Relaxed point defects in Zr6PtSn (Pm-3)

Each is one defect in a periodic cell, named by the atoms that it adds and removes. Nearby atoms may have rearranged, and its site needn't be the most stable one. Unless it was free, the lattice is the bulk crystal's, which may come from another functional.

One Zr vacancy (Pt6Sn6Zr35, net moment 1.2 μB), relaxed in r2SCAN:
47
Lattice="-5.527 -5.527 5.527 -5.527 5.527 5.527 -16.5809 0 0" pbc="T T T"
Pt -11.078 0 0.014
Pt -5.523 0 0.013
Zr -12.65 0 2.741
Sn -8.302 -2.753 2.77
Sn -19.308 -2.731 2.76
Zr -17.464 0 2.767
Zr -9.774 0 2.771
Zr -6.859 0 2.756
Zr -4.09 0 2.784
Sn -19.308 2.731 2.76
Sn -8.302 2.753 2.77
Zr -16.568 -2.817 4.205
Zr -11.088 -2.694 4.189
Zr -5.514 -2.739 4.187
Zr -11.088 2.694 4.189
Zr -5.514 2.739 4.187
Zr -16.568 2.817 4.205
Zr -19.396 -4.191 5.494
Zr -13.816 -4.181 5.532
Zr -19.327 -1.341 5.506
Zr -13.869 -1.331 5.547
Zr -8.29 -1.343 5.524
Pt -22.093 0 5.529
Pt -11.086 0 5.503
Zr -19.327 1.341 5.506
Zr -13.869 1.331 5.547
Zr -8.29 1.343 5.524
Zr -19.396 4.191 5.494
Zr -13.816 4.181 5.532
Zr -8.291 -4.196 5.558
Pt -16.607 0 5.595
Zr -8.291 4.196 5.558
Zr -22.093 -2.713 6.846
Zr -22.093 2.713 6.846
Zr -16.613 -2.826 6.866
Zr -11.046 -2.798 6.869
Zr -16.613 2.826 6.866
Zr -11.046 2.798 6.869
Zr -9.736 0 8.236
Sn -19.352 -2.741 8.287
Zr -23.451 0 8.284
Zr -20.748 0 8.297
Zr -17.886 0 8.3
Zr -15.236 0 8.337
Zr -12.398 0 8.285
Sn -19.352 2.741 8.287
Pt -11.091 0 10.983

One Pt vacancy (Pt5Sn6Zr36, net moment 2.2 μB), relaxed in r2SCAN:
47
Lattice="-5.527 -5.527 5.527 -5.527 5.527 5.527 -16.5809 0 0" pbc="T T T"
Pt -11.046 0 -0.001
Pt -5.535 0 0.001
Sn -8.302 -2.754 2.756
Sn -2.763 -2.763 2.763
Zr -12.408 0 2.781
Zr -9.73 0 2.753
Zr -6.869 0 2.766
Zr -4.167 0 2.792
Sn -8.302 2.754 2.756
Sn -2.763 2.763 2.763
Zr -17.924 0 2.861
Zr -15.226 0 2.852
Zr -16.577 -2.791 4.176
Zr -11.055 -2.759 4.194
Zr -5.53 -2.683 4.172
Zr -5.53 2.683 4.172
Zr -16.577 2.791 4.176
Zr -11.055 2.759 4.194
Zr -19.267 -4.178 5.526
Zr -13.817 -4.192 5.527
Zr -8.367 -4.178 5.528
Zr -19.327 -1.352 5.535
Zr -8.307 -1.352 5.519
Zr -13.817 -1.342 5.527
Pt -16.577 0 5.541
Pt -11.058 0 5.513
Pt -5.527 0 5.527
Zr -13.817 1.342 5.527
Zr -19.327 1.352 5.535
Zr -8.307 1.352 5.519
Zr -19.267 4.178 5.526
Zr -13.817 4.192 5.527
Zr -8.367 4.178 5.528
Zr -16.58 -2.759 6.86
Zr -11.058 -2.791 6.878
Zr -22.105 -2.683 6.882
Zr -22.105 2.683 6.882
Zr -16.58 2.759 6.86
Zr -11.058 2.791 6.878
Zr -12.409 0 8.202
Zr -9.711 0 8.193
Sn -19.333 -2.754 8.298
Zr -23.468 0 8.262
Zr -20.766 0 8.288
Zr -17.905 0 8.301
Zr -15.227 0 8.273
Sn -19.333 2.754 8.298

One Sn vacancy (Pt6Sn5Zr36, net moment 2.5 μB), relaxed in r2SCAN:
47
Lattice="-5.527 -5.527 5.527 -5.527 5.527 5.527 -16.5809 0 0" pbc="T T T"
Pt -11.054 0 0
Sn -19.343 -2.763 2.767
Sn -13.817 -2.763 2.763
Zr -17.913 -0.008 2.762
Zr -15.246 0.006 2.76
Zr -12.389 0.006 2.767
Zr -9.722 -0.008 2.765
Zr -6.867 0 2.762
Zr -4.187 0 2.765
Sn -19.337 2.763 2.765
Zr -16.574 -2.763 4.196
Zr -11.06 -2.763 4.183
Zr -5.531 -2.763 4.191
Zr -16.57 2.763 4.19
Zr -11.05 2.763 4.198
Zr -5.526 2.763 4.191
Pt -22.102 -5.523 5.527
Zr -19.341 -4.194 5.53
Zr -13.824 -4.192 5.53
Zr -8.296 -4.188 5.53
Zr -19.341 -1.333 5.53
Zr -13.824 -1.335 5.53
Zr -8.296 -1.339 5.53
Pt -22.102 -0.004 5.527
Pt -16.581 0 5.527
Pt -11.06 0.004 5.527
Zr -19.338 1.335 5.524
Zr -13.821 1.333 5.524
Zr -8.285 1.339 5.523
Zr -19.338 4.192 5.524
Zr -13.821 4.194 5.524
Zr -8.285 4.188 5.523
Pt -11.06 5.523 5.527
Zr -22.112 -2.763 6.855
Zr -16.592 -2.763 6.864
Zr -11.055 -2.763 6.863
Zr -22.102 2.763 6.871
Zr -16.588 2.763 6.858
Zr -11.049 2.763 6.863
Sn -13.825 -2.763 8.289
Zr -23.44 0.008 8.289
Zr -20.773 -0.006 8.287
Zr -17.916 -0.006 8.294
Zr -15.249 0.008 8.292
Zr -12.394 0 8.289
Zr -9.714 0 8.292
Sn -13.818 2.763 8.287
